Relaxed structures: Fddd BaAu2P4(111) on Pnma Sb2S3(100)

2 cells of BaAu2P4(111) on 3 of Sb2S3(100), with [1-10] along [010]; the film is strained by +4.5% and −0.2% in the plane and −0.8% along its normal. The learned potential PET-MAD placed the film on the substrate, for up to three pairs of terminations. DFT then relaxed up to 6 Å on each side of the interface, with the rest of the substrate held and the rest of the film rigid, and the same atoms of each slab alone.

The strained slab of Fddd BaAu2P4(111) alone (40 Au, 20 Ba and 80 P atoms), relaxed in r2SCAN+rVV10:
140
Lattice="-11.5166 0 0 -3.8389 -11.2201 0 0 0 40.32" pbc="T T F"
Au -10.666 -9.516 7.364
Au -4.908 -9.518 7.366
P -4.059 -5.658 8.231
P -9.821 -5.646 8.209
Ba -6.372 -1.439 8.566
Ba -0.622 -1.444 8.568
Au -11.889 -4.886 8.894
Au -6.122 -4.886 8.895
P -8.374 -4.775 9.432
P -10.645 -8.794 9.545
P -4.886 -8.796 9.546
P -2.617 -4.817 9.495
P -13.558 -10.84 9.95
P -7.802 -10.839 9.953
P -14.276 -8.759 10.024
P -8.518 -8.757 10.025
P -9.004 -2.865 10.268
P -3.241 -2.874 10.264
P -11.467 -10.604 10.531
P -5.711 -10.605 10.532
Au -11.203 -2.97 11.209
Au -5.441 -2.969 11.206
Ba -11.559 -6.422 11.859
Ba -5.782 -6.423 11.858
P -7.675 -2.5 11.969
P -1.92 -2.499 11.971
Au -8.638 -8.213 12.321
Au -2.88 -8.219 12.322
Au -11.363 -9.866 12.758
Au -5.604 -9.867 12.759
P -8.091 -4.294 13.199
P -2.333 -4.294 13.199
Ba -10.302 -0.463 13.188
Ba -4.543 -0.463 13.188
Au -10.326 -3.89 13.999
Au -4.567 -3.89 13.999
P -8.558 -7.509 14.575
P -2.8 -7.509 14.575
P -12.555 -3.882 14.916
P -6.796 -3.882 14.916
P -11.44 -9.472 15.07
P -5.681 -9.472 15.07
P -12.177 -7.375 15.109
P -6.419 -7.375 15.109
P -7.215 -1.742 15.259
P -1.456 -1.742 15.259
P -9.301 -9.325 15.603
P -3.543 -9.325 15.603
Au -9.449 -1.734 16.173
Au -3.691 -1.734 16.173
Ba -9.487 -5.165 16.995
Ba -3.728 -5.165 16.995
P -11.682 -1.329 16.979
P -5.924 -1.329 16.979
Au -12.374 -6.968 17.412
Au -6.616 -6.968 17.412
Au -9.508 -8.654 17.839
Au -3.749 -8.654 17.839
Ba -12.396 -10.457 18.258
Ba -6.637 -10.457 18.258
P -12.104 -3.067 18.269
P -6.346 -3.067 18.269
Au -8.581 -2.663 19.07
Au -2.823 -2.663 19.07
P -12.571 -6.282 19.645
P -6.813 -6.282 19.645
P -10.81 -2.655 19.986
P -5.051 -2.655 19.986
P -9.695 -8.245 20.14
P -3.936 -8.245 20.14
P -10.432 -6.148 20.179
P -4.674 -6.148 20.179
P -11.228 -0.515 20.329
P -5.47 -0.515 20.329
P -13.315 -8.098 20.674
P -7.556 -8.098 20.674
Au -7.704 -0.507 21.243
Au -1.946 -0.507 21.243
P -9.937 -0.103 22.049
P -4.179 -0.103 22.049
Ba -7.742 -3.938 22.065
Ba -1.984 -3.938 22.065
Au -10.629 -5.741 22.482
Au -4.871 -5.741 22.482
Au -13.521 -7.427 22.909
Au -7.763 -7.427 22.909
Ba -10.65 -9.23 23.329
Ba -4.892 -9.23 23.329
P -10.36 -1.841 23.339
P -4.601 -1.841 23.339
Au -6.836 -1.436 24.14
Au -1.078 -1.436 24.14
P -10.826 -5.056 24.715
P -5.068 -5.056 24.715
P -9.065 -1.428 25.056
P -3.306 -1.428 25.056
P -13.708 -7.019 25.21
P -7.95 -7.019 25.21
P -8.687 -4.922 25.249
P -2.929 -4.922 25.249
P -13.322 -10.508 25.399
P -7.564 -10.508 25.399
P -11.57 -6.872 25.744
P -5.811 -6.872 25.744
Au -9.798 -10.501 26.313
Au -4.04 -10.501 26.313
P -12.031 -10.096 27.12
P -6.273 -10.096 27.12
Ba -11.755 -2.711 27.135
Ba -5.997 -2.711 27.135
Au -8.746 -4.505 27.552
Au -2.988 -4.505 27.552
Au -11.463 -6.164 27.987
Au -5.704 -6.164 27.987
Ba -8.517 -7.971 28.424
Ba -2.759 -7.971 28.424
P -8.688 -0.612 28.386
P -2.93 -0.612 28.386
Au -10.921 -0.133 29.118
Au -5.163 -0.133 29.118
P -8.635 -3.734 29.761
P -2.877 -3.734 29.761
P -7.345 -0.236 30.086
P -1.586 -0.236 30.086
P -11.609 -5.586 30.261
P -5.851 -5.586 30.261
P -12.33 -3.521 30.412
P -6.571 -3.521 30.412
P -9.49 -5.538 30.774
P -3.732 -5.538 30.774
P -11.795 -9.511 30.883
P -6.037 -9.511 30.883
Au -14.065 -9.425 31.474
Au -8.307 -9.425 31.474
Ba -9.968 -1.724 31.73
Ba -4.209 -1.724 31.73
P -10.359 -8.684 32.154
P -4.601 -8.684 32.154
Au -9.494 -4.924 32.976
Au -3.736 -4.924 32.976

The interface (40 Au, 20 Ba, 80 P, 72 S and 48 Sb atoms), relaxed in r2SCAN+rVV10:
260
Lattice="-11.5166 0 0 -3.8389 -11.2201 0 0 0 61.44" pbc="T T F"
S -14.405 -9.139 6.823
S -10.566 -9.139 6.823
S -6.727 -9.139 6.823
Sb -12.484 -10.792 7.513
Sb -8.645 -10.792 7.513
Sb -4.806 -10.792 7.513
S -12.484 -6.275 7.564
S -8.645 -6.275 7.564
S -4.806 -6.275 7.564
S -10.561 -1.448 8.64
S -6.722 -1.448 8.64
S -2.883 -1.448 8.64
Sb -10.565 -7.391 8.751
Sb -6.726 -7.391 8.751
Sb -2.887 -7.391 8.751
Sb -12.48 -3.622 9.501
Sb -8.642 -3.622 9.501
Sb -4.803 -3.622 9.501
S -12.481 -9.914 9.783
S -8.642 -9.914 9.783
S -4.803 -9.914 9.783
S -10.562 -4.971 10.535
S -6.724 -4.971 10.535
S -2.885 -4.971 10.535
Sb -10.568 -0.419 10.876
Sb -6.729 -0.419 10.876
Sb -2.89 -0.419 10.876
S -8.643 -2.197 11.552
S -4.805 -2.197 11.552
S -0.966 -2.197 11.552
S -10.557 -7.751 12.554
S -6.718 -7.751 12.554
S -2.879 -7.751 12.554
Sb -12.476 -5.997 13.206
Sb -8.637 -5.997 13.206
Sb -4.799 -5.997 13.206
S -12.476 -10.539 13.478
S -8.637 -10.539 13.478
S -4.799 -10.539 13.478
S -10.557 -4.241 14.326
S -6.718 -4.241 14.326
S -2.879 -4.241 14.326
Sb -14.396 -9.272 14.571
Sb -10.557 -9.272 14.571
Sb -6.718 -9.272 14.571
Sb -8.637 -1.948 15.227
Sb -4.799 -1.948 15.227
Sb -0.96 -1.948 15.227
S -12.476 -6.979 15.472
S -8.637 -6.979 15.472
S -4.799 -6.979 15.472
S -10.557 -0.681 16.32
S -6.718 -0.681 16.32
S -2.879 -0.681 16.32
Sb -10.557 -5.224 16.592
Sb -6.718 -5.224 16.592
Sb -2.879 -5.224 16.592
S -12.476 -3.47 17.244
S -8.637 -3.47 17.244
S -4.799 -3.47 17.244
S -14.396 -9.08 18.275
S -10.557 -9.08 18.275
S -6.718 -9.08 18.275
Sb -12.476 -10.834 18.928
Sb -8.637 -10.834 18.928
Sb -4.799 -10.834 18.928
S -12.476 -6.291 19.199
S -8.637 -6.291 19.199
S -4.799 -6.291 19.199
S -10.557 -1.369 20.048
S -6.718 -1.369 20.048
S -2.879 -1.369 20.048
Sb -10.557 -7.558 20.293
Sb -6.718 -7.558 20.293
Sb -2.879 -7.558 20.293
Sb -12.476 -3.662 20.948
Sb -8.637 -3.662 20.948
Sb -4.799 -3.662 20.948
S -12.476 -9.851 21.193
S -8.637 -9.851 21.193
S -4.799 -9.851 21.193
S -10.557 -4.929 22.042
S -6.718 -4.929 22.042
S -2.879 -4.929 22.042
Sb -10.557 -0.387 22.314
Sb -6.718 -0.387 22.314
Sb -2.879 -0.387 22.314
S -8.637 -2.14 22.966
S -4.799 -2.14 22.966
S -0.96 -2.14 22.966
S -10.518 -7.743 23.983
S -2.895 -7.733 24.023
S -6.667 -7.712 24.078
Sb -12.464 -6.047 24.577
Sb -8.544 -6.022 24.59
Sb -4.783 -6.02 24.602
S -12.477 -10.461 24.914
S -8.597 -10.496 24.894
S -4.779 -10.516 24.944
S -10.601 -4.087 25.649
S -6.735 -4.159 25.771
S -2.811 -4.152 25.77
Sb -10.543 -9.228 26.037
Sb -14.395 -9.309 26.105
Sb -6.684 -9.445 26.158
Sb -0.933 -2.477 26.386
Sb -4.799 -1.91 26.529
Sb -8.646 -1.862 26.596
S -12.442 -7.003 26.934
S -8.628 -6.919 26.929
S -4.792 -6.868 26.999
S -6.681 -0.573 27.614
S -2.971 -0.555 27.683
S -10.375 -0.427 27.793
Sb -10.526 -5.306 27.99
Sb -2.995 -5.358 28.14
Sb -6.759 -5.111 28.061
S -4.8 -3.404 28.632
S -12.439 -3.495 28.652
S -8.63 -3.359 28.662
Au -7.247 -10.93 29.829
Au -13.168 -10.814 29.752
Ba -6.635 -1.48 30.535
Ba -0.609 -1.141 30.524
P -4.29 -6.057 30.729
P -10.076 -6.026 30.815
P -9.777 -8.284 30.977
P -4.003 -8.315 30.988
Au -6.522 -5.484 31.232
Au -12.285 -5.467 31.369
P -12.805 -10.239 31.954
P -7.147 -10.221 32.017
P -13.571 -8.176 32.012
P -7.829 -8.136 31.997
P -8.615 -5.051 32.19
P -2.92 -5.075 32.205
P -3.262 -2.868 32.174
P -9.04 -2.871 32.251
P -10.708 -9.764 32.423
P -5.021 -9.722 32.448
Au -11.211 -2.686 33.169
Au -5.408 -2.659 33.176
P -1.928 -2.227 33.846
P -7.661 -2.218 33.885
Ba -11.016 -6.06 34.219
Ba -5.316 -6.042 34.178
Au -13.946 -7.859 34.332
Au -8.191 -7.843 34.327
Au -10.988 -9.365 34.737
Au -5.24 -9.34 34.752
P -7.88 -3.952 35.224
P -2.122 -3.952 35.224
Ba -10.091 -0.121 35.213
Ba -4.332 -0.121 35.213
Au -10.115 -3.548 36.025
Au -4.357 -3.548 36.025
P -8.347 -7.167 36.6
P -2.589 -7.167 36.6
P -12.344 -3.54 36.941
P -6.585 -3.54 36.941
P -11.229 -9.13 37.095
P -5.47 -9.13 37.095
P -11.966 -7.033 37.134
P -6.208 -7.033 37.134
P -7.004 -1.399 37.284
P -1.246 -1.399 37.284
P -9.09 -8.983 37.628
P -3.332 -8.983 37.628
Au -9.238 -1.392 38.198
Au -3.48 -1.392 38.198
Ba -9.276 -4.822 39.02
Ba -3.518 -4.822 39.02
P -11.471 -0.987 39.004
P -5.713 -0.987 39.004
Au -12.163 -6.626 39.437
Au -6.405 -6.626 39.437
Au -9.297 -8.312 39.864
Au -3.539 -8.312 39.864
Ba -12.185 -10.114 40.283
Ba -6.426 -10.114 40.283
P -11.894 -2.725 40.294
P -6.135 -2.725 40.294
Au -8.37 -2.321 41.095
Au -2.612 -2.321 41.095
P -12.36 -5.94 41.67
P -6.602 -5.94 41.67
P -10.599 -2.313 42.011
P -4.84 -2.313 42.011
P -9.484 -7.903 42.165
P -3.725 -7.903 42.165
P -10.221 -5.806 42.204
P -4.463 -5.806 42.204
P -11.017 -0.173 42.354
P -5.259 -0.173 42.354
P -13.104 -7.756 42.699
P -7.345 -7.756 42.699
Au -7.493 -0.165 43.268
Au -1.735 -0.165 43.268
P -13.565 -10.98 44.075
P -7.807 -10.98 44.075
Ba -7.531 -3.596 44.09
Ba -1.773 -3.596 44.09
Au -10.418 -5.399 44.507
Au -4.66 -5.399 44.507
Au -13.31 -7.085 44.934
Au -7.552 -7.085 44.934
Ba -10.44 -8.888 45.354
Ba -4.681 -8.888 45.354
P -10.149 -1.498 45.364
P -4.39 -1.498 45.364
Au -6.625 -1.094 46.165
Au -0.867 -1.094 46.165
P -10.615 -4.713 46.74
P -4.857 -4.713 46.74
P -8.854 -1.086 47.081
P -3.095 -1.086 47.081
P -13.497 -6.676 47.235
P -7.739 -6.676 47.235
P -8.476 -4.579 47.274
P -2.718 -4.579 47.274
P -13.111 -10.166 47.424
P -7.353 -10.166 47.424
P -11.359 -6.53 47.769
P -5.6 -6.53 47.769
Au -9.587 -10.158 48.338
Au -3.829 -10.158 48.338
P -11.82 -9.754 49.145
P -6.062 -9.754 49.145
Ba -11.544 -2.369 49.16
Ba -5.786 -2.369 49.16
Au -8.543 -4.307 49.589
Au -2.785 -4.307 49.589
Au -11.234 -5.925 50.04
Au -5.476 -5.925 50.04
P -8.409 -0.354 50.34
P -2.651 -0.354 50.34
Ba -14.048 -7.602 50.71
Ba -8.29 -7.602 50.71
Au -14.439 -11.164 51.164
Au -8.681 -11.164 51.164
P -8.463 -3.957 51.884
P -2.705 -3.957 51.884
P -7.037 -0.129 52.029
P -1.279 -0.129 52.029
P -11.253 -5.743 52.413
P -5.495 -5.743 52.413
P -12.1 -3.727 52.35
P -6.342 -3.727 52.35
P -11.491 -9.542 53.078
P -5.733 -9.542 53.078
P -9.245 -5.514 53.225
P -3.487 -5.514 53.225
Au -13.763 -9.429 53.595
Au -8.005 -9.429 53.595
Ba -9.502 -1.681 53.779
Ba -3.744 -1.681 53.779
P -10.049 -8.75 54.345
P -4.291 -8.75 54.345
Au -12.337 -3.131 54.632
Au -6.579 -3.131 54.632

The strained slab of Fddd BaAu2P4(111) alone (40 Au, 20 Ba and 80 P atoms), relaxed in r2SCAN+rVV10:
140
Lattice="-11.5166 0 0 -3.8389 -11.2201 0 0 0 38.4" pbc="T T F"
Au -13.403 -10.977 6.866
Au -7.642 -10.985 6.874
Ba -6.746 -1.165 7.54
Ba -0.978 -1.167 7.54
P -10.029 -5.947 7.672
P -4.268 -5.945 7.672
P -9.816 -8.197 7.992
P -4.059 -8.196 7.993
Au -12.22 -5.317 8.315
Au -6.461 -5.316 8.31
P -13.6 -8.11 8.972
P -7.842 -8.111 8.97
P -12.895 -10.181 9.084
P -7.138 -10.182 9.087
P -8.636 -5.033 9.159
P -2.88 -5.032 9.162
P -9.079 -2.859 9.191
P -3.319 -2.857 9.19
P -10.772 -9.716 9.431
P -5.014 -9.716 9.431
Au -11.257 -2.644 10.098
Au -5.497 -2.643 10.095
P -7.726 -2.193 10.843
P -1.968 -2.191 10.845
Ba -11.019 -6.059 11.126
Ba -5.266 -6.057 11.125
Au -13.967 -7.835 11.308
Au -8.207 -7.837 11.308
Au -11.034 -9.363 11.735
Au -5.275 -9.363 11.736
P -7.926 -3.939 12.201
P -2.168 -3.939 12.201
Ba -10.136 -0.108 12.19
Ba -4.378 -0.108 12.19
Au -10.161 -3.534 13.001
Au -4.402 -3.534 13.001
P -8.393 -7.154 13.576
P -2.634 -7.154 13.576
P -12.389 -3.526 13.918
P -6.631 -3.526 13.918
P -11.274 -9.117 14.072
P -5.516 -9.117 14.072
P -12.012 -7.02 14.111
P -6.254 -7.02 14.111
P -7.05 -1.386 14.261
P -1.292 -1.386 14.261
P -9.136 -8.97 14.605
P -3.378 -8.97 14.605
Au -9.284 -1.379 15.175
Au -3.526 -1.379 15.175
Ba -9.322 -4.809 15.996
Ba -3.563 -4.809 15.996
P -11.517 -0.974 15.981
P -5.759 -0.974 15.981
Au -12.209 -6.612 16.413
Au -6.451 -6.612 16.413
Au -9.343 -8.298 16.841
Au -3.584 -8.298 16.841
Ba -12.23 -10.101 17.26
Ba -6.472 -10.101 17.26
P -11.939 -2.712 17.271
P -6.181 -2.712 17.271
Au -8.416 -2.308 18.071
Au -2.658 -2.308 18.071
P -12.406 -5.927 18.646
P -6.648 -5.927 18.646
P -10.645 -2.3 18.988
P -4.886 -2.3 18.988
P -9.529 -7.89 19.142
P -3.771 -7.89 19.142
P -10.267 -5.793 19.181
P -4.509 -5.793 19.181
P -11.063 -0.16 19.331
P -5.305 -0.16 19.331
P -13.149 -7.743 19.675
P -7.391 -7.743 19.675
Au -7.539 -0.152 20.245
Au -1.781 -0.152 20.245
P -13.611 -10.967 21.051
P -7.853 -10.967 21.051
Ba -7.577 -3.582 21.067
Ba -1.818 -3.582 21.067
Au -10.464 -5.386 21.484
Au -4.706 -5.386 21.484
Au -13.356 -7.072 21.911
Au -7.598 -7.072 21.911
Ba -10.485 -8.874 22.33
Ba -4.727 -8.874 22.33
P -10.194 -1.485 22.341
P -4.436 -1.485 22.341
Au -6.671 -1.081 23.142
Au -0.913 -1.081 23.142
P -10.661 -4.7 23.717
P -4.903 -4.7 23.717
P -8.899 -1.073 24.058
P -3.141 -1.073 24.058
P -13.543 -6.663 24.212
P -7.784 -6.663 24.212
P -8.522 -4.566 24.251
P -2.764 -4.566 24.251
P -13.157 -10.153 24.401
P -7.399 -10.153 24.401
P -11.405 -6.516 24.745
P -5.646 -6.516 24.745
Au -9.633 -10.145 25.315
Au -3.875 -10.145 25.315
P -11.866 -9.741 26.121
P -6.108 -9.741 26.121
Ba -11.59 -2.356 26.137
Ba -5.832 -2.356 26.137
Au -8.589 -4.293 26.566
Au -2.831 -4.293 26.566
Au -11.28 -5.911 27.017
Au -5.521 -5.911 27.017
P -8.455 -0.34 27.317
P -2.697 -0.34 27.317
Ba -14.094 -7.589 27.687
Ba -8.336 -7.589 27.687
Au -14.485 -11.15 28.141
Au -8.727 -11.15 28.141
P -8.509 -3.944 28.86
P -2.751 -3.944 28.86
P -7.083 -0.116 29.005
P -1.325 -0.116 29.005
P -12.146 -3.714 29.327
P -6.388 -3.714 29.327
P -11.299 -5.73 29.39
P -5.541 -5.73 29.39
P -11.537 -9.529 30.055
P -5.779 -9.529 30.055
P -9.291 -5.501 30.202
P -3.533 -5.501 30.202
Au -13.809 -9.416 30.572
Au -8.05 -9.416 30.572
Ba -9.548 -1.668 30.755
Ba -3.79 -1.668 30.755
P -10.095 -8.737 31.321
P -4.337 -8.737 31.321
Au -12.383 -3.118 31.608
Au -6.625 -3.118 31.608

The interface (40 Au, 20 Ba, 80 P, 72 S and 48 Sb atoms), relaxed in r2SCAN+rVV10:
260
Lattice="-11.5166 0 0 -3.8389 -11.2201 0 0 0 61.44" pbc="T T F"
S -14.405 -9.139 6.613
S -10.566 -9.139 6.613
S -6.727 -9.139 6.613
Sb -12.484 -10.792 7.303
Sb -8.645 -10.792 7.303
Sb -4.806 -10.792 7.303
S -12.484 -6.275 7.354
S -8.645 -6.275 7.354
S -4.806 -6.275 7.354
S -10.561 -1.448 8.43
S -6.722 -1.448 8.43
S -2.883 -1.448 8.43
Sb -10.565 -7.391 8.541
Sb -6.726 -7.391 8.541
Sb -2.887 -7.391 8.541
Sb -12.48 -3.622 9.29
Sb -8.642 -3.622 9.29
Sb -4.803 -3.622 9.29
S -12.481 -9.914 9.573
S -8.642 -9.914 9.573
S -4.803 -9.914 9.573
S -10.562 -4.971 10.325
S -6.724 -4.971 10.325
S -2.885 -4.971 10.325
Sb -10.568 -0.419 10.666
Sb -6.729 -0.419 10.666
Sb -2.89 -0.419 10.666
S -8.643 -2.197 11.341
S -4.805 -2.197 11.341
S -0.966 -2.197 11.341
S -10.557 -7.751 12.343
S -6.718 -7.751 12.343
S -2.879 -7.751 12.343
Sb -12.476 -5.997 12.996
Sb -8.637 -5.997 12.996
Sb -4.799 -5.997 12.996
S -12.476 -10.539 13.268
S -8.637 -10.539 13.268
S -4.799 -10.539 13.268
S -10.557 -4.241 14.116
S -6.718 -4.241 14.116
S -2.879 -4.241 14.116
Sb -14.396 -9.272 14.361
Sb -10.557 -9.272 14.361
Sb -6.718 -9.272 14.361
Sb -8.637 -1.948 15.017
Sb -4.799 -1.948 15.017
Sb -0.96 -1.948 15.017
S -12.476 -6.979 15.261
S -8.637 -6.979 15.261
S -4.799 -6.979 15.261
S -10.557 -0.681 16.11
S -6.718 -0.681 16.11
S -2.879 -0.681 16.11
Sb -10.557 -5.224 16.382
Sb -6.718 -5.224 16.382
Sb -2.879 -5.224 16.382
S -12.476 -3.47 17.034
S -8.637 -3.47 17.034
S -4.799 -3.47 17.034
S -14.396 -9.08 18.065
S -10.557 -9.08 18.065
S -6.718 -9.08 18.065
Sb -12.476 -10.834 18.717
Sb -8.637 -10.834 18.717
Sb -4.799 -10.834 18.717
S -12.476 -6.291 18.989
S -8.637 -6.291 18.989
S -4.799 -6.291 18.989
S -10.557 -1.369 19.838
S -6.718 -1.369 19.838
S -2.879 -1.369 19.838
Sb -10.557 -7.558 20.083
Sb -6.718 -7.558 20.083
Sb -2.879 -7.558 20.083
Sb -12.476 -3.662 20.738
Sb -8.637 -3.662 20.738
Sb -4.799 -3.662 20.738
S -12.476 -9.851 20.983
S -8.637 -9.851 20.983
S -4.799 -9.851 20.983
S -10.557 -4.929 21.832
S -6.718 -4.929 21.832
S -2.879 -4.929 21.832
Sb -10.557 -0.387 22.103
Sb -6.718 -0.387 22.103
Sb -2.879 -0.387 22.103
S -8.637 -2.14 22.756
S -4.799 -2.14 22.756
S -0.96 -2.14 22.756
S -6.848 -7.697 23.787
S -10.483 -7.622 23.791
S -2.907 -7.559 23.808
Sb -8.641 -6.028 24.477
Sb -12.621 -5.713 24.56
S -8.67 -10.66 24.742
S -12.47 -10.45 24.671
Sb -4.79 -5.699 24.692
S -4.812 -10.395 24.769
S -2.949 -4.114 25.406
Sb -10.526 -9.292 25.61
S -10.647 -4.107 25.697
S -6.548 -3.845 25.729
Sb -6.788 -9.171 25.789
Sb -14.348 -8.984 25.786
Sb -8.787 -2.044 26.486
Sb -1.098 -1.342 26.565
S -12.525 -6.902 26.747
S -4.863 -7.101 26.823
Sb -4.868 -2.268 26.793
S -8.627 -6.8 26.897
S -6.812 -0.742 27.548
S -10.538 -0.611 27.72
Sb -10.708 -5.088 27.963
S -2.596 -0.152 28.014
Sb -2.931 -5.119 28.207
Sb -7.01 -5.304 28.313
S -12.568 -3.38 28.52
S -8.773 -3.439 28.639
S -4.68 -3.326 29.02
Ba -4.379 -9.343 29.287
Ba -10.179 -9.118 29.303
Au -7.018 -1.088 29.865
P -7.984 -6.823 30.194
P -2.355 -6.753 30.174
Au -1.258 -2.417 30.693
Au -10.188 -6.196 30.871
Au -4.504 -6.397 31.107
P -8.089 -10.074 31.481
P -13.743 -9.953 31.517
P -12.398 -6.239 31.704
P -6.71 -6.379 31.923
P -6.002 -9.915 32.014
P -11.645 -9.903 32.109
P -7.087 -0.819 32.129
P -7.106 -4.219 32.185
P -12.913 -4.22 32.332
P -1.289 -0.75 32.336
P -4.93 -0.61 32.588
P -10.644 -0.5 32.569
Au -9.313 -4.136 33.032
Au -3.614 -4.144 33.096
Ba -9.091 -7.618 33.857
Ba -3.278 -7.633 33.918
P -5.795 -3.761 33.905
P -11.48 -3.746 33.921
Au -6.218 -9.47 34.347
Au -11.929 -9.465 34.386
Au -14.834 -11.056 34.796
Au -9.11 -11.094 34.79
P -11.772 -5.538 35.218
P -6.014 -5.538 35.218
Ba -8.224 -1.707 35.207
Ba -2.466 -1.707 35.207
Au -8.248 -5.134 36.018
Au -2.49 -5.134 36.018
P -12.239 -8.753 36.593
P -6.48 -8.753 36.593
P -10.477 -5.126 36.935
P -4.719 -5.126 36.935
P -15.12 -10.716 37.089
P -9.362 -10.716 37.089
P -10.1 -8.619 37.128
P -4.341 -8.619 37.128
P -10.896 -2.986 37.278
P -5.137 -2.986 37.278
P -12.982 -10.569 37.622
P -7.224 -10.569 37.622
Au -7.371 -2.978 38.192
Au -1.613 -2.978 38.192
Ba -13.167 -6.409 39.014
Ba -7.409 -6.409 39.014
P -9.605 -2.573 38.998
P -3.846 -2.573 38.998
Au -10.296 -8.212 39.431
Au -4.538 -8.212 39.431
Au -13.188 -9.898 39.858
Au -7.43 -9.898 39.858
P -10.027 -4.311 40.288
P -4.269 -4.311 40.288
Ba -6.479 -0.481 40.277
Ba -0.721 -0.481 40.277
Au -12.262 -3.907 41.089
Au -6.503 -3.907 41.089
P -10.494 -7.526 41.664
P -4.735 -7.526 41.664
P -8.732 -3.899 42.005
P -2.974 -3.899 42.005
P -13.375 -9.489 42.159
P -7.617 -9.489 42.159
P -8.355 -7.392 42.198
P -2.596 -7.392 42.198
P -9.15 -1.759 42.348
P -3.392 -1.759 42.348
P -11.237 -9.342 42.692
P -5.479 -9.342 42.692
Au -11.385 -1.751 43.262
Au -5.626 -1.751 43.262
Ba -11.422 -5.182 44.084
Ba -5.664 -5.182 44.084
P -7.86 -1.347 44.068
P -2.101 -1.347 44.068
Au -8.552 -6.985 44.501
Au -2.793 -6.985 44.501
Au -11.443 -8.671 44.928
Au -5.685 -8.671 44.928
Ba -14.331 -10.474 45.347
Ba -8.573 -10.474 45.347
P -8.282 -3.085 45.358
P -2.524 -3.085 45.358
Au -10.517 -2.68 46.159
Au -4.758 -2.68 46.159
P -8.748 -6.3 46.734
P -2.99 -6.3 46.734
P -6.987 -2.672 47.075
P -1.229 -2.672 47.075
P -11.63 -8.262 47.229
P -5.872 -8.262 47.229
P -12.368 -6.165 47.268
P -6.61 -6.165 47.268
P -7.405 -0.532 47.418
P -1.647 -0.532 47.418
P -9.492 -8.116 47.763
P -3.734 -8.116 47.763
Au -9.64 -0.524 48.332
Au -3.882 -0.524 48.332
P -6.115 -0.12 49.139
P -0.356 -0.12 49.139
Ba -9.677 -3.955 49.154
Ba -3.919 -3.955 49.154
Au -12.44 -5.847 49.613
Au -6.682 -5.847 49.613
Au -9.496 -7.484 49.976
Au -3.738 -7.484 49.976
P -6.538 -1.877 50.446
P -0.779 -1.877 50.446
Ba -12.367 -9.309 50.486
Ba -6.609 -9.309 50.486
Au -8.721 -1.472 51.301
Au -2.963 -1.472 51.301
P -12.541 -5.358 51.913
P -6.783 -5.358 51.913
P -10.928 -1.559 52.117
P -5.17 -1.559 52.117
P -9.523 -7.221 52.269
P -3.765 -7.221 52.269
P -10.413 -5.168 52.35
P -4.655 -5.168 52.35
P -9.715 -10.946 53.036
P -3.956 -10.946 53.036
P -13.26 -7.118 53.038
P -7.502 -7.118 53.038
Au -11.995 -10.884 53.617
Au -6.236 -10.884 53.617
P -14.061 -10.175 54.413
P -8.303 -10.175 54.413
Au -10.361 -4.671 54.581
Au -4.603 -4.671 54.581
Ba -10.85 -8.113 54.831
Ba -5.092 -8.113 54.831
